Relaxed surfaces of TlRh2O4 (P21/m)

Miller indices refer to the conventional cell with roughly a = 5.3 Å, b = 6.1 Å, c = 6.6 Å, beta = 104.4°. A slab's termination, or an adsorbate's site, needn't be the most stable one. Unless it was free, the lattice is the bulk crystal's, which may come from another functional.

A (001) slab with OH added as an adsorbate (HO17Rh8Tl4), relaxed in RPBE with the first 19 atoms held:
30
Lattice="5.4163 0 0 0 6.2597 0 0 0 27.6652" pbc="T T F"
Tl 2.763 1.565 6.318
O 1.858 0.021 8.248
O 1.858 3.109 8.248
O 4.538 1.565 8.259
O 4.551 4.695 8.335
Rh 0.943 1.565 9.248
Rh 0.948 4.695 9.226
Rh 3.653 3.133 9.26
Rh 3.653 6.257 9.26
O 2.741 1.565 10.227
O 0.052 3.143 10.223
O 2.748 4.695 10.228
O 0.052 6.246 10.223
Tl 4.364 4.695 12.509
Tl 1.315 1.565 12.656
O 0.211 0.013 14.942
O 2.931 1.565 14.937
O 0.211 3.117 14.942
O 2.939 4.695 14.939
Rh 4.725 1.562 15.935
Rh 2.028 3.131 15.925
Rh 4.732 4.698 15.942
Rh 2.033 6.258 15.929
O 1.12 1.565 16.825
O 1.128 4.694 16.827
O 3.831 0 16.873
O 3.828 3.131 16.906
Tl 3.599 3.134 19.712
O 0.452 3.112 20.42
H 0.467 3.102 21.395
